Relaxed crystal structures

BiTeCl (Pnma), relaxed in r2SCAN+rVV10:
{"group": "Pnma", "cell": {"a": 8.357, "b": 4.376, "c": 9.737}, "sites": [["Bi", "4c", 0.2007, 0.25, 0.0841], ["Te", "4c", 0.0284, 0.25, 0.8216], ["Cl", "4c", 0.1469, 0.25, 0.4353]]}

BiSeCl (Pnma), relaxed in r2SCAN+rVV10:
{"group": "Pnma", "cell": {"a": 13.971, "b": 4.092, "c": 6.441}, "sites": [["Bi", "4c", 0.1195, 0.25, 1.0037], ["Se", "4c", 0.9573, 0.25, 0.7437], ["Cl", "4c", 0.8012, 0.25, 0.2711]]}

BiSCl (Pnma), relaxed in r2SCAN+rVV10:
{"group": "Pnma", "cell": {"a": 7.504, "b": 4.317, "c": 8.976}, "sites": [["Bi", "4c", 0.2775, 0.25, 0.0751], ["S", "4c", 0.1407, 0.25, 0.4105], ["Cl", "4c", 0.0207, 0.25, 0.8407]]}

BiSCl (Pnma), relaxed in r2SCAN+rVV10:
{"group": "Pnma", "cell": {"a": 8.039, "b": 4.114, "c": 9.101}, "sites": [["Bi", "4c", 0.1857, 0.25, 0.0911], ["S", "4c", 0.0249, 0.25, 0.8394], ["Cl", "4c", 0.1462, 0.25, 0.4273]]}

BiSI (Pnma), relaxed in r2SCAN+rVV10:
{"group": "Pnma", "cell": {"a": 10.383, "b": 4.175, "c": 9.398}, "sites": [["Bi", "4c", 0.1367, 0.25, 0.0898], ["S", "4c", 0.0239, 0.25, 0.8406], ["I", "4c", 0.1657, 0.25, 0.4514]]}

BiSeCl (Pnma), relaxed in r2SCAN+rVV10:
{"group": "Pnma", "cell": {"a": 7.74, "b": 4.239, "c": 9.971}, "sites": [["Bi", "4c", 0.2649, 0.25, 0.0495], ["Se", "4c", 0.1343, 0.25, 0.3858], ["Cl", "4c", 0.0023, 0.25, 0.8565]]}
